Relaxed structures: amorphous SiO2/HfO2 with an oxide layer of 75% Rb and 25% Ba

Each slab has the added oxide between SiO2 below and HfO2 above. Learned potentials melted, quenched and relaxed it. DFT then relaxed only its middle, for up to 12 steps.

A slab (Ba2Hf24O101Rb6Si24), relaxed in r2SCAN:
157
Lattice="10.5 0 0 0 10.5 0 0 0 30" pbc="T T F"
O 10.174 3.996 5.486
O 0.719 6.55 5.554
O 10.313 9.225 5.647
O 7.575 3.194 5.788
O 9.475 1.37 5.877
O 2.319 4.42 5.864
O 6.128 1.006 5.964
O 4.923 3.544 6.139
Si 0.816 5 6.118
Si 9.132 2.937 6.194
Si 0.765 8.012 6.257
O 2.261 8.677 6.318
O 4.152 6.164 6.407
Si 10.264 0.127 6.531
Si 6.217 2.586 6.465
O 5.412 8.695 6.541
Si 3.755 4.588 6.637
O 3.888 0.28 6.717
O 1.303 0.606 6.747
Si 5.433 10.312 6.858
Si 2.505 10.096 7.12
Si 4.936 7.294 7.283
O 0.504 5.069 7.716
O 6.242 6.45 7.73
O 9.269 3.171 7.799
O 0.287 7.834 7.802
O 9.679 10.195 7.994
O 6.409 2.52 8.09
O 3.454 4.271 8.201
O 8.171 8.088 8.151
O 6.099 10.469 8.341
Si 9.75 4.507 8.584
O 4.032 7.667 8.587
Si 9.619 8.668 8.552
O 8.523 5.543 8.71
Si 7.463 6.754 8.723
O 2.544 9.824 8.712
Si 6.594 1.3 9.151
Si 3.197 8.623 9.591
O 8.082 1.358 9.716
O 1.784 3.017 9.695
Si 3.013 4.062 9.749
O 9.99 4.083 10.102
O 9.906 8.215 10.07
O 6.988 6.98 10.265
O 1.976 7.863 10.297
O 4.335 3.367 10.376
O 5.712 1.315 10.508
Si 0.542 3 10.74
Rb 7.036 4.087 10.683
O 4.244 9.032 10.722
O 10.408 1.549 10.869
O 2.685 5.169 10.908
O 3.081 0.981 11.08
Si 4.379 1.95 11.117
Si 0.603 7.798 11.106
Si 8.818 1.274 11.197
O 8.654 10.218 11.615
O 0.562 6.326 11.812
Si 7.077 7.21 11.914
O 0.936 3.706 12.144
Si 1.672 5.189 12.248
O 8.284 2.31 12.264
Si 4.465 8.598 12.28
O 0.374 8.88 12.291
O 8.568 7.691 12.356
O 6.105 8.443 12.421
Si 3.158 0.785 12.74
O 6.773 5.84 12.659
Si 9.283 9.146 12.659
O 4.363 2.059 12.763
O 3.701 7.375 12.85
O 4.078 9.975 13.098
O 1.871 0.944 13.569
Rb 6.587 0.718 13.775
O 2.026 5.258 13.829
Rb 9.31 5.077 13.889
O 9.037 9.556 14.143
Ba 4.718 5.458 14.177
Rb 10.034 1.569 14.586
Rb 1.852 8.684 14.767
Ba 7.576 8.344 15.727
Rb 2.716 1.752 15.898
O 0.581 3.61 16.134
O 0.172 6.618 16.083
O 5.898 6.564 16.148
Hf 1.795 5.34 16.189
O 6.084 10.318 16.286
O 3.157 6.732 16.376
O 0.738 10.447 16.464
O 3.747 4.277 16.89
Hf 4.724 6.85 17.67
O 9.044 8.62 17.848
O 3.798 8.824 17.762
O 8.92 5.012 17.857
O 4.354 1.547 18.044
O 9.461 1.543 17.989
Hf 10.487 3.44 17.989
Hf 10.185 6.737 17.991
Hf 5.278 10.159 17.981
O 1.073 5.268 18.136
Hf 0.068 10.12 18.141
Hf 4.9 3.569 18.327
O 6.267 8.222 18.384
O 1.556 2.555 18.649
O 5.897 5.351 18.735
O 0.947 8.105 18.714
O 6.857 3 18.823
O 6.827 0.069 19.257
Hf 7.734 4.898 19.441
O 1.596 10.461 19.39
Hf 8.136 1.572 19.49
Hf 2.744 8.609 19.494
Hf 7.835 8.712 19.488
Hf 2.905 1.495 19.56
O 8.753 6.787 19.804
O 3.873 7.001 19.775
O 9.184 3.386 19.949
O 3.984 3.269 19.996
O 4.052 10.244 20
O 9.209 10.269 19.986
O 2.714 1.578 21.612
O 7.964 1.58 21.616
O 2.705 5.064 21.614
O 7.955 5.064 21.616
O 2.712 8.567 21.613
O 7.964 8.567 21.614
O 5.239 1.573 21.809
O 10.488 1.569 21.806
O 5.231 5.072 21.815
O 10.482 5.066 21.811
O 5.234 8.569 21.81
O 10.488 8.564 21.803
Hf 4.118 3.32 22.101
Hf 9.365 3.316 22.102
Hf 4.118 6.819 22.102
Hf 9.37 6.815 22.099
Hf 4.124 10.322 22.098
Hf 9.375 10.316 22.096
Hf 1.456 1.569 23.194
Hf 6.706 1.572 23.199
Hf 1.45 5.064 23.198
Hf 6.702 5.069 23.202
Hf 1.454 8.564 23.194
Hf 6.704 8.569 23.196
O 0.3 3.316 23.628
O 2.742 3.318 23.572
O 5.551 3.32 23.63
O 7.992 3.32 23.577
O 0.303 6.817 23.627
O 2.743 6.817 23.569
O 5.553 6.824 23.632
O 7.995 6.817 23.567
O 0.307 10.314 23.621
O 2.746 10.321 23.563
O 5.558 10.32 23.624
O 7.998 10.321 23.563

A slab (Ba2Hf24O101Rb6Si24), relaxed in r2SCAN:
157
Lattice="10.5 0 0 0 10.5 0 0 0 30" pbc="T T F"
O 3.506 0.895 5.404
O 6.03 0.002 5.532
O 8.492 1.073 5.632
O 0.724 1.404 5.555
O 3.828 8.836 5.843
Si 4.524 10.298 6.067
Si 2.151 1.126 6.287
Si 9.848 1.529 6.412
O 1.508 7.546 6.405
Si 7.138 0.727 6.477
O 4.62 3.964 6.517
O 7.426 4.479 6.461
O 1.972 4.996 6.613
O 9.909 5.659 6.695
O 9.697 3.078 6.818
Si 2.565 8.672 6.888
O 6.497 2.115 7.048
O 1.912 10.171 7.009
Si 6.124 3.7 7.119
Si 0.924 6.165 7.079
O 2.488 2.455 7.183
Si 3.104 3.962 7.184
Si 8.919 4.444 7.166
O 4.598 0.019 7.705
O 9.974 0.565 7.725
O 7.571 10.186 7.661
O 3.237 8.404 8.362
Si 8.942 10.105 8.543
O 3.309 4.565 8.649
O 0.801 6.593 8.648
O 6.092 4.233 8.663
O 8.658 4.427 8.785
O 9.435 8.549 8.777
Si 4.135 9.627 8.99
Si 4.646 4.038 9.511
O 5.435 8.783 9.488
Si 10.306 7.449 9.633
O 4.497 2.455 9.722
O 6.849 6.53 9.71
Si 8.053 5.46 9.916
O 8.746 0.215 10.027
O 3.652 0.039 10.204
O 9.325 6.361 10.313
Si 6.187 7.809 10.493
Si 3.694 1.561 10.85
O 0.472 8.267 10.848
Ba 0.071 3.002 10.945
O 4.793 4.791 10.908
O 7.746 4.411 11.107
O 2.239 2.029 11.157
O 7.381 8.663 11.168
Si 7.942 10.176 11.351
O 1.496 5.01 11.456
O 6.775 0.742 11.573
O 5.17 7.247 11.648
O 4.578 1.731 12.24
Si 4.906 5.741 12.201
Si 0.646 8.189 12.47
O 8.884 10.088 12.621
Si 7.449 4.347 12.697
Si 2.012 5.746 12.726
O 2.013 7.377 12.754
Si 6.074 1.456 12.87
O 6.953 2.878 13.093
O 6.242 5.379 13.085
O 3.608 5.472 13.136
O 0.808 9.645 13.13
O 10.412 1.726 13.168
O 9.941 7.27 13.153
O 8.847 4.786 13.408
Si 10.095 0.213 13.569
Rb 2.479 2.477 13.986
O 0.991 5.308 14.006
Si 9.913 5.901 14.07
O 6.061 0.686 14.229
Rb 7.537 8.785 14.837
O 9.707 10.498 15.091
Rb 9.121 2.568 15.568
O 9.513 6.077 15.582
Rb 6.684 5.63 16.424
Rb 1.278 0.028 16.728
Rb 5.179 0.185 16.668
Ba 1.308 5.384 16.854
O 1.735 2.878 17.005
O 5.412 7.958 16.993
O 2.994 6.568 18.652
O 3.755 1.483 18.781
O 7.047 1.595 18.848
O 10.406 1.57 18.815
O 7.285 6.819 18.807
O 3.66 3.988 18.909
O 7.048 4.073 18.895
O 10.447 4.1 18.86
O 0.085 6.819 18.855
Hf 5.464 8.073 18.868
O 3.506 9.183 18.944
O 0.109 9.298 18.946
O 7.18 9.335 18.885
Hf 1.871 2.734 18.955
Hf 8.865 8.014 19.346
Hf 5.325 2.764 19.384
Hf 8.796 2.751 19.356
Hf 1.786 7.988 19.427
O 5.229 6.519 20.247
Hf 3.478 5.425 20.335
Hf 3.608 0.132 20.396
Hf 0.074 0.232 20.41
Hf 7.045 0.165 20.434
O 1.843 1.266 20.436
Hf 0.066 5.401 20.438
Hf 7.041 5.481 20.378
O 8.793 1.34 20.762
O 5.332 1.355 20.782
O 1.78 4.058 20.751
O 8.839 6.588 20.754
O 5.364 9.34 20.814
O 5.335 4.092 20.91
O 8.807 4.069 20.89
O 1.769 6.613 20.87
O 1.825 9.345 20.943
O 8.821 9.32 20.893
O 0.071 5.229 22.549
O 3.556 5.229 22.549
O 7.06 5.228 22.545
O 0.069 10.48 22.553
O 3.564 10.478 22.557
O 7.068 10.479 22.558
O 3.567 2.702 22.75
O 7.072 2.703 22.747
O 0.064 7.954 22.744
O 7.065 7.952 22.741
O 0.07 2.702 22.752
O 3.563 7.953 22.75
Hf 1.818 3.82 23.037
Hf 5.317 3.818 23.031
Hf 8.821 3.817 23.034
Hf 1.813 9.07 23.038
Hf 5.315 9.07 23.041
Hf 8.816 9.07 23.037
Hf 0.07 1.231 24.141
Hf 3.569 1.233 24.14
Hf 7.07 1.235 24.14
Hf 0.064 6.484 24.134
Hf 3.561 6.48 24.134
Hf 7.063 6.483 24.13
O 1.814 5.19 24.511
O 5.311 5.189 24.5
O 8.814 5.192 24.501
O 1.816 10.439 24.512
O 5.318 10.44 24.514
O 8.823 10.44 24.51
O 1.82 2.382 24.568
O 5.321 2.382 24.56
O 8.819 2.383 24.567
O 1.81 7.633 24.564
O 5.316 7.63 24.562
O 8.811 7.632 24.561

A slab (Ba2Hf24O101Rb6Si24), relaxed in r2SCAN:
157
Lattice="10.5 0 0 0 10.5 0 0 0 29" pbc="T T F"
O 3.889 1.062 5.138
O 4.682 3.587 5.054
O 5.248 6.187 5.131
O 7.399 4.626 5.166
O 4.439 8.883 5.228
O 2.062 2.992 5.491
Si 5.783 4.693 5.549
O 0.279 1.008 5.57
O 9.86 3.636 5.742
Si 3.622 2.554 5.777
O 8.658 9.953 5.827
O 9.553 6.292 5.9
Si 5.192 7.603 5.926
Si 4.602 10.347 5.935
O 6.201 0.14 6.103
Si 0.587 2.57 6.062
Si 8.778 4.847 6.066
O 6.732 8.081 6.203
O 0.325 8.695 6.337
Si 10.162 10.208 6.368
Si 7.301 9.563 6.605
Si 10.303 7.266 6.991
O 5.727 4.439 7.142
O 4.367 7.405 7.296
O 3.867 2.398 7.396
O 4.069 10.345 7.48
O 8.222 4.952 7.613
O 1.017 6.368 7.607
O 0.714 2.523 7.678
O 10.142 0.188 7.922
O 9.318 7.638 8.236
O 7.586 9.566 8.208
Si 6.739 4.906 8.299
Si 4.22 1.172 8.422
Si 10.347 1.604 8.689
Si 4.479 6.776 8.77
O 3.255 5.703 8.882
O 8.903 2.276 8.965
O 5.937 6.086 8.973
O 5.692 1.298 9.1
Si 1.638 5.954 9.062
Si 8.445 8.627 9.24
O 6.798 3.805 9.475
O 3.224 0.964 9.69
O 0.726 4.705 9.66
O 4.675 7.933 9.901
O 0.662 1.528 10.04
Si 8.046 3.013 10.102
O 1.593 7.079 10.228
O 7.406 7.791 10.156
O 9.287 9.551 10.284
Si 6.075 0.975 10.657
O 8.893 4.164 10.875
Si 5.981 8.259 10.911
O 6.216 9.913 10.93
O 7.369 1.885 11.071
Si 10.478 4.545 11.109
Si 3.412 0.791 11.302
O 4.847 1.525 11.612
Si 0.674 1.752 11.62
Rb 5.106 4.827 11.653
Si 1.756 6.414 11.744
O 0.959 9.46 11.652
Si 9.863 9.726 11.82
O 2.604 5.113 11.873
O 3.469 9.779 11.86
O 0.42 3.288 12.032
O 0.132 5.907 11.982
O 2.206 1.517 12.112
O 9.971 0.869 12.238
O 5.818 7.562 12.305
Si 2.174 9.17 12.683
O 2.204 7.546 12.806
O 9.153 8.955 12.983
Rb 8.118 6.519 13.312
Rb 7.588 0.573 14.085
O 2.118 9.718 14.171
Rb 0.817 4.966 14.778
Rb 1.232 1.638 15.031
Ba 4.149 8.489 15.442
Rb 4.773 3.429 15.541
Ba 10.485 8.626 15.469
O 9.306 6.363 15.848
O 9.512 0.55 15.915
O 5.719 0.873 15.872
O 2.619 6.488 15.908
O 0.813 2.025 17.714
O 3.891 2.071 17.73
O 0.642 4.808 17.667
O 0.605 7.329 17.698
O 4.378 7.385 17.723
O 7.429 7.452 17.7
O 3.954 9.997 17.727
Hf 5.672 0.736 17.773
Hf 9.569 0.702 17.844
O 4.246 4.849 17.789
O 7.543 4.856 17.788
Hf 2.389 6.16 17.839
Hf 9.327 6.152 17.78
O 0.786 9.969 17.784
O 7.605 10.361 17.902
Hf 5.923 6.193 18.315
Hf 2.369 0.871 18.359
O 6.082 2.419 18.88
O 9.162 2.395 18.903
Hf 0.625 3.521 19.215
Hf 4.1 3.479 19.265
Hf 7.651 3.603 19.349
Hf 0.61 8.594 19.319
Hf 7.618 8.807 19.277
O 2.427 7.541 19.404
O 9.305 7.578 19.378
Hf 4.158 8.677 19.351
O 2.384 4.789 19.646
O 2.356 2.304 19.735
O 9.433 4.801 19.743
O 5.773 10.077 19.708
O 9.46 10.07 19.716
O 5.849 4.796 19.836
O 5.908 7.543 19.77
O 2.41 10.024 19.849
O 0.63 3.652 21.433
O 4.129 3.652 21.433
O 7.624 3.654 21.436
O 0.639 8.903 21.429
O 4.141 8.902 21.434
O 7.635 8.904 21.43
O 0.632 0.932 21.623
O 4.133 0.93 21.63
O 7.632 0.934 21.627
O 0.633 6.181 21.627
O 4.135 6.182 21.629
O 7.634 6.182 21.628
Hf 2.383 5.068 21.914
Hf 5.882 5.067 21.917
Hf 9.382 5.068 21.916
Hf 2.382 10.318 21.913
Hf 5.883 10.318 21.916
Hf 9.382 10.319 21.909
Hf 0.63 2.403 23.016
Hf 4.13 2.406 23.018
Hf 7.63 2.404 23.02
Hf 0.636 7.656 23.015
Hf 4.138 7.655 23.02
Hf 7.636 7.655 23.017
O 2.377 1.26 23.439
O 5.881 1.257 23.444
O 9.382 1.257 23.44
O 2.378 3.703 23.39
O 5.873 3.7 23.393
O 9.375 3.7 23.39
O 2.385 6.511 23.439
O 5.887 6.508 23.444
O 9.387 6.509 23.443
O 2.388 8.954 23.39
O 5.889 8.951 23.392
O 9.385 8.951 23.382

A slab (Ba2Hf24O101Rb6Si24), relaxed in r2SCAN:
157
Lattice="10.5 0 0 0 10.5 0 0 0 29" pbc="T T F"
O 6.951 3.549 5.031
O 6.337 0.711 5.101
O 4.456 2.57 5.402
O 8.089 6.135 5.357
O 9.718 8.455 5.414
Si 6.037 2.273 5.543
O 7.079 8.586 5.583
O 1.895 8.942 5.565
O 0.237 0.528 5.708
Si 8.378 7.651 5.949
O 2.039 2.406 6.038
Si 7.242 4.876 6.004
Si 0.393 9.435 6.007
Si 6.135 9.835 6.022
O 3.613 6.975 6.093
O 4.548 9.423 6.073
O 5.799 5.492 6.397
Si 3.227 8.515 6.42
O 9.952 2.892 6.529
Si 0.662 1.818 6.614
Si 3.451 2.865 6.657
O 3.433 4.455 6.94
Si 4.321 5.8 6.963
O 6.229 2.314 7.14
O 8.01 4.345 7.348
O 8.595 7.397 7.536
O 6.647 10.227 7.52
O 0.296 9.447 7.62
Si 8.977 3.139 7.812
O 2.76 8.645 7.994
Si 6.831 1.205 8.141
O 3.767 2.085 8.075
O 0.946 1.65 8.225
O 8.358 1.677 8.243
O 4.397 6.359 8.46
Si 1.286 8.733 8.682
O 0.512 7.299 8.858
Si 9.296 7.508 8.982
O 10.002 3.465 9.093
O 8.511 8.884 9.442
Si 0.72 2.435 9.597
O 6.745 0.786 9.707
Si 3.806 2.139 9.712
O 2.296 2.761 10.04
O 8.832 6.389 10.04
Si 4.059 6.691 10.006
O 0.92 9.574 10.084
O 4.986 3.209 10.222
O 4.089 0.607 10.311
O 2.593 6.001 10.291
Si 7.606 9.97 10.266
O 4.052 8.275 10.436
O 5.287 5.896 10.723
O 0.239 1.522 10.842
O 7.486 4.325 10.905
O 6.335 9.278 10.989
Si 5.837 4.398 11.053
Si 4.702 9.671 11.123
O 0.089 4.826 11.201
Si 10.489 10.424 11.219
O 8.807 10.455 11.242
Si 8.889 5.327 11.275
Si 1.622 5.388 11.462
O 2.572 4.232 12.2
O 1.5 6.603 12.539
O 5.328 4.278 12.613
O 4.45 9.895 12.662
O 0.339 10.083 12.722
O 8.635 5.765 12.764
Rb 2.473 1.202 12.895
Si 3.811 4.271 13.297
Rb 8.325 8.47 13.329
Rb 9.578 2.88 13.771
O 3.461 5.708 14.074
Si 1.845 6.16 14.061
O 3.875 3.051 14.284
O 0.905 4.912 14.528
Rb 4.228 8.306 14.873
Rb 6.72 5.425 15.021
O 1.459 7.308 15.106
Ba 5.289 1.131 15.18
Ba 0.365 9.749 15.485
O 2.89 0.059 15.712
O 8.195 0.338 15.686
Hf 10.419 5.845 16.049
O 9.032 7.255 16.13
O 9.188 4.328 16.33
Rb 2.968 3.822 16.752
O 4.357 1.636 17.41
O 4.401 6.044 17.413
O 6.808 2.2 17.488
O 1.29 5.873 17.502
Hf 7.93 0.362 17.604
O 1.438 1.71 17.552
O 6.757 9.054 17.58
Hf 2.908 0.286 17.688
O 1.572 8.907 17.695
O 4.123 8.967 17.657
O 7.194 5.604 17.797
Hf 8.148 3.66 18.025
Hf 8.078 7.534 17.992
Hf 3.078 7.334 18.102
O 9.301 9.422 18.156
O 9.22 1.773 18.313
Hf 5.39 2.06 19.147
Hf 5.528 5.553 19.142
O 9.708 7.064 19.078
Hf 0.49 2.167 19.19
O 4.514 3.853 19.163
O 9.732 4.038 19.156
Hf 0.377 8.909 19.26
Hf 5.453 9.149 19.266
Hf 0.537 5.483 19.356
O 4.227 0.296 19.496
O 6.837 0.324 19.578
O 4.358 7.3 19.629
O 1.298 0.257 19.684
O 1.675 3.806 19.71
O 6.974 3.772 19.698
O 1.699 7.278 19.739
O 6.917 7.426 19.69
O 0.468 2.059 21.365
O 5.717 2.059 21.372
O 0.468 5.559 21.367
O 5.717 5.559 21.373
O 0.469 9.058 21.367
O 5.718 9.058 21.372
O 2.995 2.054 21.567
O 8.243 2.054 21.568
O 2.995 5.554 21.566
O 8.244 5.555 21.567
O 2.997 9.054 21.564
O 8.246 9.053 21.568
Hf 1.883 7.304 21.85
Hf 1.884 0.304 21.851
Hf 7.133 0.303 21.857
Hf 1.883 3.804 21.85
Hf 7.132 3.804 21.856
Hf 7.132 7.304 21.856
Hf 4.468 2.053 22.957
Hf 9.721 2.053 22.951
Hf 4.467 5.553 22.956
Hf 9.72 5.554 22.952
Hf 4.468 9.052 22.955
Hf 9.721 9.052 22.954
O 0.515 0.307 23.324
O 5.764 0.306 23.329
O 0.515 3.805 23.323
O 5.764 3.806 23.33
O 0.516 7.306 23.325
O 5.764 7.307 23.33
O 3.323 0.303 23.379
O 8.575 0.303 23.38
O 3.323 3.805 23.378
O 8.575 3.804 23.378
O 3.322 7.303 23.377
O 8.575 7.303 23.381

A slab (Ba2Hf24O101Rb6Si24), relaxed in r2SCAN:
157
Lattice="10.5 0 0 0 10.5 0 0 0 30" pbc="T T F"
O 7.549 8.555 5.446
O 9.002 6.321 5.628
O 10.416 8.448 5.583
O 5.518 10.246 5.79
O 6.22 2.295 5.978
Si 8.935 7.883 5.987
O 3.552 1.296 6.088
O 8.865 1.651 6.171
O 2.024 6.709 6.24
O 2.268 9.375 6.199
O 0.997 1.225 6.316
O 8.237 4.099 6.437
O 0.493 4.634 6.386
Si 5.123 1.172 6.468
Si 1.264 8.144 6.487
Si 6.49 9.203 6.525
Si 2.34 0.419 6.722
Si 7.66 2.62 6.69
Si 9.44 5.14 6.656
Si 10.136 1.412 7.141
Si 1.809 5.321 7.106
O 3.163 4.462 7.409
O 5.609 8.139 7.381
O 8.773 8.165 7.596
O 7.305 10.165 7.573
O 9.89 0.076 8.019
O 0.75 8.021 8.036
O 5.156 1.197 8.106
O 9.471 5.821 8.133
O 10.246 2.674 8.17
O 2.434 0.303 8.332
O 7.465 2.416 8.294
Si 8.641 9.618 8.298
O 1.423 5.681 8.659
O 5.323 3.706 8.806
Si 4.047 4.688 8.801
O 4.529 6.225 8.812
Si 0.167 6.698 8.832
Si 5.025 7.752 8.857
Si 6.013 2.256 9.003
O 3.753 8.69 9.273
Si 2.684 9.91 9.671
Si 10.264 2.821 9.787
O 8.378 9.455 9.866
O 6.203 7.836 9.992
O 3.272 4.325 10.216
O 1.302 2.501 10.253
O 10.3 7.119 10.325
O 10.062 4.356 10.369
O 1.482 9.311 10.426
O 6.067 1.605 10.472
O 9.162 1.97 10.614
O 3.58 0.388 10.662
Si 7.311 8.709 10.801
Si 2.294 3.408 11.144
O 7.361 3.91 11.347
Rb 2.657 7.06 11.315
O 6.519 9.764 11.713
Si 8.288 2.76 11.807
Si 9.795 7.488 11.82
O 8.175 7.74 11.777
Si 6.237 0.848 11.887
Si 10.292 4.584 11.97
O 1.437 4.439 12.125
Si 3.353 0.836 12.177
O 3.055 2.458 12.196
Rb 5.975 5.843 12.3
O 7.485 1.569 12.645
O 9.938 6.032 12.6
O 0.082 8.625 12.601
O 4.893 0.868 12.826
O 9.54 3.382 12.775
O 2.319 10.489 13.049
Si 1.321 9.195 13.644
O 2.305 7.907 13.878
O 4.618 5.403 14.667
Ba 2.23 5.431 14.919
O 0.537 9.79 14.888
Rb 9.535 1.493 15.433
Rb 4.881 8.872 15.394
Ba 5.178 2.199 15.461
Rb 9.44 7.775 15.77
O 6.838 0.349 16.079
O 2.814 3.255 16.3
O 6.719 3.949 16.383
Hf 5.534 5.537 16.393
O 6.734 7.047 16.402
Rb 1.976 0.178 17.078
O 3.619 5.701 17.619
O 0.616 2.366 17.845
O 0.955 5.453 17.879
O 0.635 8.399 17.886
O 3.398 8.583 17.851
Hf 7.059 0.209 17.972
O 5.782 2.004 18.023
Hf 2.041 3.747 18.038
O 8.571 5.456 18.01
O 5.955 8.956 18.122
O 8.426 1.74 18.328
O 8.488 9.2 18.283
Hf 7.335 3.669 18.421
O 6.101 5.442 18.39
Hf 2.163 7.164 18.395
Hf 7.295 7.295 18.469
O 3.561 3.597 19.388
O 3.541 0.286 19.46
Hf 10.081 2.098 19.522
Hf 9.946 5.451 19.509
Hf 10.082 8.824 19.499
Hf 4.527 8.993 19.531
Hf 4.697 1.848 19.69
Hf 4.604 5.427 19.677
O 8.821 3.748 19.811
O 8.82 7.186 19.826
O 0.301 0.203 19.93
O 6.093 0.25 20.037
O 0.855 3.756 20.019
O 3.477 7.118 19.953
O 6.055 3.654 20.089
O 0.85 7.13 20.058
O 6.011 7.225 20.065
O 4.862 1.95 21.717
O 10.114 1.953 21.707
O 4.863 5.447 21.717
O 10.115 5.446 21.707
O 4.867 8.947 21.715
O 10.118 8.945 21.707
O 2.142 1.942 21.909
O 7.389 1.946 21.912
O 2.142 5.441 21.911
O 7.391 5.444 21.913
O 2.144 8.942 21.906
O 7.392 8.944 21.908
Hf 1.032 0.191 22.191
Hf 6.279 0.194 22.201
Hf 1.028 3.692 22.194
Hf 6.277 3.696 22.202
Hf 1.032 7.191 22.192
Hf 6.28 7.195 22.201
Hf 3.613 1.941 23.301
Hf 8.867 1.945 23.295
Hf 3.614 5.441 23.301
Hf 8.868 5.443 23.296
Hf 3.614 8.941 23.299
Hf 8.868 8.943 23.293
O 2.467 0.19 23.723
O 4.91 0.195 23.672
O 7.722 0.194 23.722
O 10.162 0.197 23.661
O 2.467 3.689 23.724
O 4.907 3.696 23.675
O 7.72 3.695 23.726
O 10.16 3.697 23.668
O 2.467 7.193 23.723
O 4.91 7.194 23.672
O 7.721 7.196 23.723
O 10.162 7.193 23.663

A slab (Ba2Hf24O101Rb6Si24), relaxed in r2SCAN:
157
Lattice="10.5 0 0 0 10.5 0 0 0 30" pbc="T T F"
O 6.747 2.186 5.546
O 5.884 4.93 5.459
O 7.482 9.965 5.612
O 4.007 6.961 5.744
O 6.456 7.503 5.757
O 4.28 2.982 5.908
O 2.395 1.121 6.028
O 2.08 8.963 5.952
Si 5.82 3.424 6.115
O 1.711 3.65 6.112
O 1.597 6.34 6.081
Si 5.43 6.338 6.187
Si 7.099 0.85 6.412
Si 2.645 7.499 6.433
Si 7.484 8.54 6.423
Si 2.865 2.581 6.548
O 9.919 5.189 6.531
O 8.898 7.745 6.47
Si 1.023 4.974 6.723
Si 1.762 10.338 6.782
O 0.201 0.15 7.112
O 5.765 0.5 7.312
O 8.332 1.097 7.432
Si 9.241 6.435 7.36
O 6.34 3.605 7.656
O 5.428 6.012 7.802
O 2.886 7.628 8.038
O 7.07 8.876 7.971
O 3.097 2.569 8.148
O 7.943 5.783 8.052
Si 9.657 0.679 8.242
O 2.472 10.2 8.226
O 1.308 4.886 8.325
Si 6.574 5.019 8.439
O 10.321 6.966 8.482
Si 6.027 9.979 8.562
O 10.076 2.051 9.037
Si 3.154 8.936 8.96
O 4.735 9.194 9.09
Si 2.488 3.606 9.236
O 9.502 9.969 9.323
Si 0.366 5.761 9.445
O 3.648 4.624 9.568
O 6.668 0.35 9.808
O 9.797 4.69 10.005
O 6.19 4.923 10.011
O 1.355 3.157 10.21
Si 10.06 3.026 10.403
O 1.435 6.349 10.43
O 2.663 8.791 10.461
O 8.357 2.556 10.615
Si 4.761 4.585 10.877
Si 9.339 9.357 10.861
Si 7.537 1.214 10.965
O 8.565 7.994 11.056
O 4.313 2.97 11.202
O 3.998 5.97 11.527
O 8.527 0.098 11.639
O 0.329 9.317 11.582
Si 2.374 6.138 11.728
Si 1.902 9.002 11.912
Rb 5.317 9.276 11.948
O 6.408 1.589 12.087
O 10.312 3.074 12.065
Ba 7.982 5.799 12.34
O 5.769 4.328 12.385
Si 5.314 2.738 12.492
O 1.905 4.809 12.481
O 2.107 7.481 12.593
O 2.629 10.019 12.849
Si 0.595 4.049 13.157
O 10.086 5.206 13.645
Rb 0.221 0.591 13.932
O 4.725 2.351 13.928
O 1.268 3.143 14.309
Rb 3.918 5.694 14.314
O 6.851 6.692 14.996
Rb 3.915 9.353 15.281
O 7.142 3.072 15.43
Hf 5.21 2.621 15.871
Ba 10.06 6.505 15.877
O 0.902 8.803 16.131
O 9.878 3.325 16.166
O 1.923 5.263 16.164
Hf 1.368 3.405 16.336
O 3.004 2.233 16.517
Si 8.304 3.291 16.555
O 4.84 4.409 16.606
Hf 6.201 6.023 16.661
O 4.375 6.907 16.956
O 5.279 1.121 17.088
O 8.07 4.846 17.112
O 8.167 2.009 17.544
Rb 7.984 9.608 17.811
Hf 3.121 5.667 17.883
Hf 1.572 9.11 17.882
O 3.503 9.677 17.989
Hf 3.53 1.17 18.193
O 7.012 6.957 18.231
O 1.54 3.986 18.399
O 1.462 0.642 18.532
O 1.936 7.176 18.647
O 6.648 3.801 18.931
O 10.45 8.976 19.111
Hf 7.877 5.493 19.297
Hf 8.027 2.266 19.518
O 4.138 5.15 19.461
O 4.147 2.254 19.683
O 9.607 6.386 19.662
O 9.279 3.765 19.773
O 9.107 0.686 19.969
Rb 4.647 7.948 20.037
Hf 0.714 3.901 20.233
Hf 0.476 0.279 20.322
Hf 0.637 7.366 20.337
Hf 5.282 3.751 20.393
O 1.3 2.114 20.829
O 6.688 2.194 20.932
O 6.753 5.489 20.888
O 1.529 5.597 20.885
O 1.604 9.137 20.918
O 0.27 0.368 22.527
O 5.521 0.365 22.529
O 0.266 3.855 22.537
O 5.517 3.855 22.531
O 0.268 7.354 22.526
O 5.519 7.355 22.524
O 2.794 0.358 22.718
O 8.045 0.362 22.725
O 2.791 3.854 22.731
O 8.042 3.858 22.734
O 2.79 7.352 22.715
O 8.042 7.36 22.722
Hf 1.675 2.105 23.017
Hf 6.926 2.109 23.019
Hf 1.674 5.603 23.016
Hf 6.927 5.608 23.013
Hf 1.679 9.106 23.004
Hf 6.929 9.11 23.012
Hf 4.261 0.355 24.108
Hf 9.514 0.359 24.111
Hf 4.262 3.853 24.113
Hf 9.51 3.857 24.12
Hf 4.259 7.353 24.103
Hf 9.511 7.358 24.109
O 0.302 2.105 24.49
O 3.111 2.101 24.543
O 5.55 2.107 24.488
O 8.363 2.108 24.547
O 0.301 5.61 24.488
O 3.112 5.608 24.539
O 5.55 5.607 24.48
O 8.361 5.613 24.541
O 0.302 9.11 24.471
O 3.112 9.103 24.529
O 5.55 9.106 24.476
O 8.363 9.109 24.54
